Relaxed structures: P42/mnm IrO2(100) on Fdd2 Ag2O3(010)

4 cells of IrO2(100) on 3 of Ag2O3(010), with [01-1] along [101]; the film is strained by +1.5% and −0.8% in the plane and −0.4% along its normal. The learned potential PET-MAD placed the film on the substrate, for up to three pairs of terminations. DFT then relaxed up to 6 Å on each side of the interface, with the rest of the substrate held and the rest of the film rigid, and the same atoms of each slab alone.

The interface (42 Ag, 24 Ir and 111 O atoms), relaxed in r2SCAN+rVV10:
177
Lattice="1.8104 5.2388 0 -9.0522 5.2388 0 0 0 50.4" pbc="T T F"
O -1.008 2.629 7.342
O -6.44 7.867 7.342
O -2.819 7.867 7.342
Ag -6.013 3.938 7.813
Ag -2.392 3.938 7.813
Ag 1.229 3.938 7.813
O -7.45 5.263 8.088
O -3.829 5.263 8.088
O -0.208 5.263 8.088
Ag -0.824 1.435 8.905
Ag -6.256 6.674 8.905
Ag -2.635 6.674 8.905
O -3.048 2.783 9.489
O 0.573 2.783 9.489
O -4.859 8.021 9.489
O -5.853 5.414 10.498
O -2.232 5.414 10.498
O 1.389 5.414 10.498
Ag -3.621 3.993 10.984
Ag 0 3.993 10.984
Ag -5.431 9.232 10.984
O -1.263 2.618 11.609
O -6.694 7.856 11.609
O -3.073 7.856 11.609
Ag -0.022 1.219 12.194
Ag -5.453 6.458 12.194
Ag -1.832 6.458 12.194
O -7.655 5.058 12.652
O -4.035 5.058 12.652
O -0.414 5.058 12.652
O -3.129 2.439 13.751
O 0.492 2.439 13.751
O -4.94 7.678 13.751
Ag -4.522 3.855 14.212
Ag -0.901 3.855 14.212
Ag -6.332 9.094 14.212
O -5.774 5.239 14.814
O -2.153 5.239 14.814
O 1.468 5.239 14.814
Ag -8.143 6.622 15.416
Ag -4.522 6.622 15.416
Ag -0.901 6.622 15.416
O -1.319 2.8 15.877
O -6.75 8.039 15.877
O -3.129 8.039 15.877
O -7.655 5.419 16.976
O -4.035 5.419 16.976
O -0.414 5.419 16.976
Ag -5.427 4.003 17.437
Ag -1.806 4.003 17.437
Ag -7.238 9.242 17.437
O -3.058 2.619 18.039
O 0.562 2.619 18.039
O -4.869 7.858 18.039
Ag -1.806 1.236 18.641
Ag -7.238 6.475 18.641
Ag -3.617 6.475 18.641
O -5.845 5.058 19.102
O -2.224 5.058 19.102
O 1.397 5.058 19.102
O -1.319 2.439 20.201
O -6.75 7.678 20.201
O -3.129 7.678 20.201
Ag -6.332 3.855 20.662
Ag -2.711 3.855 20.662
Ag 0.909 3.855 20.662
O -7.585 5.239 21.264
O -3.964 5.239 21.264
O -0.343 5.239 21.264
Ag -0.901 1.383 21.866
Ag -6.332 6.622 21.866
Ag -2.712 6.622 21.866
O -3.129 2.8 22.327
O 0.492 2.8 22.327
O -4.94 8.039 22.327
O -5.845 5.419 23.426
O -2.224 5.419 23.426
O 1.397 5.419 23.426
Ag -3.679 4.042 23.878
Ag 0.055 3.993 23.89
Ag -5.419 9.219 23.912
O -6.723 7.877 24.497
O -3.08 7.851 24.534
O -1.167 2.56 24.625
Ag -5.495 6.469 25.1
Ag -1.783 6.466 25.053
Ag 0.134 1.131 25.189
O -0.453 5.027 25.57
O -4.149 5.059 25.578
O -7.593 4.911 25.67
Ag -1.715 3.594 26.301
O -3.197 2.288 26.738
O 0.659 2.251 26.778
Ag -5.277 3.468 26.873
O -5.231 7.348 26.918
Ag -6.541 8.903 27.259
O 1.371 5.242 27.661
O -2.161 4.719 27.803
Ag -3.955 5.802 27.798
Ag -0.786 6.334 28.285
Ag -8.18 6.462 28.45
O -7.132 8.059 29.213
O -5.35 5.304 29.436
O -3.564 2.695 29.48
O -0.103 5.179 29.739
O -1.004 2.568 30.139
O -2.77 5.24 30.215
O -8.239 5.315 30.171
O -4.556 7.822 30.151
Ir -4.476 5.987 30.844
Ir -6.234 8.603 30.797
Ir -0.862 0.757 30.95
Ir -2.649 3.38 30.856
O -4.259 4.194 31.741
O 1.221 4.151 31.729
O -6.093 6.802 31.667
O -2.436 1.605 31.795
O 0.272 1.575 32.319
O -6.989 4.164 32.304
O -1.55 4.181 32.316
O -3.384 6.788 32.328
Ir -5.363 3.371 33.129
Ir 0.095 3.383 33.125
Ir -7.16 5.998 33.117
Ir -1.746 5.994 33.145
O -3.758 2.561 33.98
O -5.553 5.181 33.957
O -0.117 5.184 33.967
O -7.355 7.796 33.968
O -1.026 2.569 34.52
O -8.26 5.183 34.52
O -2.849 5.17 34.525
O -4.654 7.798 34.523
Ir -0.825 0.76 35.357
Ir -2.642 3.374 35.359
Ir -4.454 5.993 35.358
Ir -6.259 8.615 35.359
O -2.435 1.575 36.202
O -4.245 4.194 36.202
O 1.186 4.194 36.202
O -6.056 6.813 36.202
O 0.281 1.572 36.744
O -6.961 4.192 36.744
O -1.53 4.192 36.744
O -3.34 6.811 36.744
Ir -5.352 3.375 37.587
Ir 0.079 3.375 37.587
Ir -7.163 5.995 37.587
Ir -1.731 5.995 37.587
O -3.748 2.559 38.445
O -5.558 5.178 38.445
O -0.127 5.178 38.445
O -7.368 7.798 38.445
O -1.033 2.557 38.968
O -8.275 5.176 38.968
O -2.844 5.176 38.968
O -4.654 7.796 38.968
Ir -0.829 0.751 39.832
Ir -2.639 3.371 39.832
Ir -4.45 5.99 39.832
Ir -6.26 8.61 39.832
O -2.435 1.568 40.691
O -4.245 4.187 40.691
O 1.186 4.187 40.691
O -6.056 6.806 40.691
O 0.272 1.552 41.214
O -6.97 4.171 41.214
O -1.539 4.171 41.214
O -3.349 6.791 41.214
Ir -5.316 3.386 42.06
Ir 0.115 3.386 42.06
Ir -7.127 6.005 42.06
Ir -1.695 6.005 42.06
O -3.971 2.39 43.053
O -5.782 5.009 43.053
O -0.35 5.009 43.053
O -7.592 7.629 43.053

The strained slab of P42/mnm IrO2(100) alone (24 Ir and 48 O atoms), relaxed in r2SCAN+rVV10:
72
Lattice="1.8104 5.2388 0 -9.0522 5.2388 0 0 0 26.88" pbc="T T F"
O -1.737 2.49 6.967
O -3.547 5.109 6.967
O -5.358 7.728 6.968
O -7.168 10.348 6.968
Ir -3.215 3.396 7.87
Ir -5.025 6.015 7.871
Ir 0.406 6.015 7.871
Ir -6.836 8.634 7.871
O -4.887 4.174 8.673
O 0.544 4.174 8.673
O -6.697 6.793 8.673
O -1.266 6.794 8.673
O -0.362 1.567 9.277
O -2.172 4.186 9.277
O -3.982 6.806 9.278
O -5.793 9.425 9.278
Ir -0.534 3.39 10.087
Ir -7.776 6.009 10.087
Ir -2.345 6.009 10.087
Ir -4.155 8.628 10.087
O -4.355 2.576 10.935
O -6.165 5.195 10.935
O -0.734 5.195 10.935
O -7.976 7.814 10.935
O -1.645 2.574 11.488
O -8.886 5.194 11.488
O -3.455 5.194 11.488
O -5.266 7.813 11.488
Ir -3.251 3.391 12.331
Ir -5.062 6.011 12.331
Ir 0.37 6.011 12.331
Ir -6.872 8.63 12.331
O -4.86 4.208 13.172
O 0.571 4.208 13.172
O -6.67 6.827 13.172
O -1.239 6.827 13.172
O -0.334 1.586 13.714
O -2.144 4.206 13.714
O -3.955 6.825 13.714
O -5.765 9.444 13.714
Ir -0.536 3.389 14.556
Ir -7.777 6.008 14.556
Ir -2.346 6.008 14.556
Ir -4.157 8.628 14.556
O -4.362 2.573 15.414
O -6.173 5.192 15.414
O -0.741 5.192 15.414
O -7.983 7.811 15.414
O -1.648 2.571 15.938
O -8.89 5.19 15.938
O -3.458 5.19 15.938
O -5.269 7.81 15.938
Ir -3.254 3.385 16.802
Ir -5.064 6.004 16.802
Ir 0.367 6.004 16.802
Ir -6.875 8.624 16.802
O -4.86 4.201 17.66
O 0.571 4.201 17.66
O -6.671 6.82 17.66
O -1.239 6.82 17.66
O -0.343 1.566 18.184
O -2.153 4.185 18.184
O -3.964 6.804 18.184
O -5.774 9.424 18.184
Ir -0.5 3.4 19.03
Ir -7.741 6.019 19.03
Ir -2.31 6.019 19.03
Ir -4.12 8.638 19.03
O -6.396 5.023 20.023
O -0.965 5.023 20.023
O -8.207 7.642 20.023
O -2.775 7.642 20.023
